Relaxed structures: P63/mmc Nb2AlC(0001) on Pnma GeS(100)

9 cells of Nb2AlC(0001) on 5 of GeS(100), with [5-4-10] along [02-1]; the film is strained by +4.6% and +1.6% in the plane and −2.7% along its normal. The learned potential PET-MAD placed the film on the substrate, for up to three pairs of terminations. DFT then relaxed up to 6 Å on each side of the interface, with the rest of the substrate held and the rest of the film rigid, and the same atoms of each slab alone.

The interface (18 Al, 18 C, 50 Ge, 36 Nb and 50 S atoms), relaxed in r2SCAN+rVV10:
172
Lattice="-7.2042 4.4093 0 -3.6021 -8.8186 0 0 0 51.2" pbc="T T F"
Ge -4.503 -6.173 6.874
Ge -8.105 -1.763 6.874
Ge -4.503 -1.763 6.874
Ge -0.901 -1.763 6.874
Ge -4.503 2.646 6.874
S -9.903 -4.572 7.184
S -6.301 -4.572 7.184
S -2.699 -4.572 7.184
S -6.301 -0.163 7.184
S -2.699 -0.163 7.184
S -4.499 -6.763 9.216
S -8.101 -2.353 9.216
S -4.499 -2.353 9.216
S -8.101 2.056 9.216
S -4.499 2.056 9.216
Ge -9.902 -3.952 9.517
Ge -6.3 -3.952 9.517
Ge -2.698 -3.952 9.517
Ge -6.3 0.457 9.517
Ge -2.698 0.457 9.517
Ge -8.105 -4.988 12.239
Ge -4.503 -4.988 12.239
Ge -8.105 -0.579 12.239
Ge -4.503 -0.579 12.239
Ge -0.9 -0.579 12.239
S -6.304 -6.584 12.534
S -2.702 -6.584 12.534
S -6.304 -2.174 12.534
S -2.702 -2.174 12.534
S -6.304 2.235 12.534
S -8.105 -4.379 14.604
S -4.503 -4.379 14.604
S -8.105 0.03 14.604
S -4.503 0.03 14.604
S -0.9 0.03 14.604
Ge -9.906 -2.784 14.899
Ge -6.304 -2.784 14.899
Ge -2.702 -2.784 14.899
Ge -6.304 1.626 14.899
Ge -2.702 1.626 14.899
Ge -8.105 -6.035 17.498
Ge -4.503 -6.035 17.498
Ge -8.105 -1.626 17.498
Ge -4.503 -1.626 17.498
Ge -0.9 -1.626 17.498
S -9.906 -4.44 17.793
S -6.304 -4.44 17.793
S -2.702 -4.44 17.793
S -6.304 -0.03 17.793
S -2.702 -0.03 17.793
S -4.503 -6.644 19.863
S -8.105 -2.235 19.863
S -4.503 -2.235 19.863
S -8.105 2.174 19.863
S -4.503 2.174 19.863
Ge -9.906 -3.83 20.158
Ge -6.304 -3.83 20.158
Ge -2.702 -3.83 20.158
Ge -6.304 0.579 20.158
Ge -2.702 0.579 20.158
Ge -8.105 -4.988 22.757
Ge -4.503 -4.988 22.757
Ge -8.105 -0.579 22.757
Ge -4.503 -0.579 22.757
Ge -0.9 -0.579 22.757
S -6.304 -6.584 23.053
S -2.702 -6.584 23.053
S -6.304 -2.174 23.053
S -2.702 -2.174 23.053
S -6.304 2.235 23.053
S -8.105 -4.379 25.122
S -4.503 -4.379 25.122
S -8.105 0.03 25.122
S -4.503 0.03 25.122
S -0.9 0.03 25.122
Ge -9.906 -2.784 25.418
Ge -6.304 -2.784 25.418
Ge -2.702 -2.784 25.418
Ge -6.304 1.626 25.418
Ge -2.702 1.626 25.418
Ge -4.473 -5.69 27.432
Ge -8.131 -5.628 27.434
Ge -8.048 -1.215 27.546
Ge -4.543 -1.125 27.709
Ge -0.946 -1.142 27.815
S -9.876 -4.165 28.113
S -6.268 -4.369 28.17
S -2.701 -4.354 28.188
S -6.354 0.268 28.187
S -2.764 0.353 28.22
S -4.567 -1.947 30.542
S -0.899 -1.475 30.606
S -7.558 -2.082 30.783
Ge -9.476 -3.354 31.029
Ge -7.131 -4.341 31.074
Ge -3.866 -4.032 31.107
Ge -2.906 -0.573 31.092
Ge -8.233 0.72 31.152
S -5.255 -6.792 31.515
S -5.084 1.626 31.487
Nb -5.578 -4.938 33.142
Nb -3.232 0.967 33.124
Nb -8.794 -5.362 33.17
Nb -7.637 -2.476 33.248
Nb -4.407 -1.994 33.194
Nb -1.215 -1.497 33.218
Nb -6.435 0.484 33.205
Nb -3.631 -7.372 33.272
Nb -2.43 -4.42 33.3
C -7.112 -6.03 34.352
C -3.884 -5.585 34.432
C -5.894 -3.092 34.383
C -2.694 -2.606 34.397
C -7.894 -0.685 34.43
C -4.692 -0.21 34.378
C -1.473 0.289 34.4
C -6.676 2.263 34.368
C -9.059 -3.597 34.474
Nb -5.384 -6.712 35.577
Nb -7.337 -4.268 35.597
Nb -4.183 -3.777 35.587
Nb -9.356 -1.823 35.638
Nb -6.147 -1.307 35.595
Nb -2.95 -0.816 35.572
Nb -8.155 1.132 35.603
Nb -4.941 1.614 35.563
Nb -6.939 4.047 35.594
Al -3.62 -7.335 37.797
Al -8.823 -5.375 37.797
Al -5.621 -4.886 37.797
Al -2.419 -4.396 37.797
Al -7.622 -2.436 37.797
Al -4.42 -1.946 37.797
Al -1.218 -1.456 37.797
Al -6.421 0.504 37.797
Al -3.22 0.993 37.797
Nb -5.358 -6.696 39.976
Nb -7.359 -4.246 39.976
Nb -4.157 -3.756 39.976
Nb -9.36 -1.797 39.976
Nb -6.159 -1.307 39.976
Nb -2.957 -0.817 39.976
Nb -8.16 1.143 39.976
Nb -4.958 1.633 39.976
Nb -6.959 4.082 39.976
C -7.092 -6.046 41.176
C -3.89 -5.557 41.176
C -9.093 -3.597 41.176
C -5.891 -3.107 41.176
C -2.689 -2.617 41.176
C -7.892 -0.657 41.176
C -4.691 -0.167 41.176
C -1.489 0.323 41.176
C -6.692 2.282 41.176
Nb -3.623 -7.356 42.379
Nb -8.826 -5.396 42.379
Nb -5.624 -4.906 42.379
Nb -2.422 -4.416 42.379
Nb -7.625 -2.457 42.379
Nb -4.423 -1.966 42.379
Nb -1.221 -1.477 42.379
Nb -6.424 0.483 42.379
Nb -3.222 0.973 42.379
Al -5.364 -6.718 44.541
Al -7.365 -4.268 44.541
Al -4.163 -3.778 44.541
Al -9.366 -1.819 44.541
Al -6.164 -1.329 44.541
Al -2.962 -0.839 44.541
Al -8.165 1.121 44.541
Al -4.963 1.611 44.541
Al -6.965 4.06 44.541

The strained slab of P63/mmc Nb2AlC(0001) alone (18 Al, 18 C and 36 Nb atoms), relaxed in r2SCAN+rVV10:
72
Lattice="-7.2042 4.4093 0 -3.6021 -8.8186 0 0 0 25.6" pbc="T T F"
Nb -3.289 -7.294 7.129
Nb -8.492 -5.334 7.13
Nb -5.29 -4.844 7.129
Nb -2.089 -4.354 7.129
Nb -7.292 -2.394 7.129
Nb -4.09 -1.904 7.129
Nb -0.888 -1.415 7.129
Nb -6.091 0.545 7.129
Nb -2.889 1.035 7.129
C -6.758 -5.982 8.236
C -3.557 -5.492 8.236
C -8.76 -3.533 8.236
C -5.558 -3.043 8.236
C -2.356 -2.553 8.236
C -7.559 -0.593 8.236
C -4.357 -0.103 8.236
C -1.155 0.387 8.236
C -6.358 2.346 8.236
Nb -5.026 -6.634 9.468
Nb -10.229 -4.674 9.468
Nb -7.027 -4.184 9.468
Nb -3.825 -3.694 9.468
Nb -9.028 -1.734 9.468
Nb -5.826 -1.244 9.468
Nb -2.625 -0.754 9.468
Nb -7.828 1.205 9.468
Nb -4.626 1.695 9.468
Al -3.292 -7.263 11.684
Al -8.495 -5.304 11.684
Al -5.293 -4.814 11.684
Al -2.091 -4.324 11.684
Al -7.294 -2.364 11.684
Al -4.092 -1.874 11.684
Al -0.89 -1.384 11.684
Al -6.093 0.575 11.684
Al -2.892 1.065 11.684
Nb -5.03 -6.624 13.863
Nb -10.233 -4.665 13.863
Nb -7.031 -4.175 13.863
Nb -3.829 -3.685 13.863
Nb -9.032 -1.725 13.863
Nb -5.83 -1.235 13.863
Nb -2.628 -0.745 13.863
Nb -7.831 1.215 13.863
Nb -4.63 1.705 13.863
C -6.764 -5.975 15.063
C -3.562 -5.485 15.063
C -8.765 -3.525 15.063
C -5.563 -3.035 15.063
C -2.361 -2.545 15.063
C -7.564 -0.585 15.063
C -4.362 -0.096 15.063
C -1.161 0.394 15.063
C -6.364 2.354 15.063
Nb -3.295 -7.284 16.267
Nb -8.498 -5.324 16.267
Nb -5.296 -4.834 16.267
Nb -2.094 -4.344 16.267
Nb -7.297 -2.385 16.267
Nb -4.095 -1.895 16.267
Nb -0.893 -1.405 16.267
Nb -6.096 0.555 16.267
Nb -2.894 1.045 16.267
Al -5.035 -6.646 18.428
Al -10.238 -4.687 18.428
Al -7.037 -4.197 18.428
Al -3.835 -3.707 18.428
Al -9.038 -1.747 18.428
Al -5.836 -1.257 18.428
Al -2.634 -0.767 18.428
Al -7.837 1.193 18.428
Al -4.635 1.683 18.428
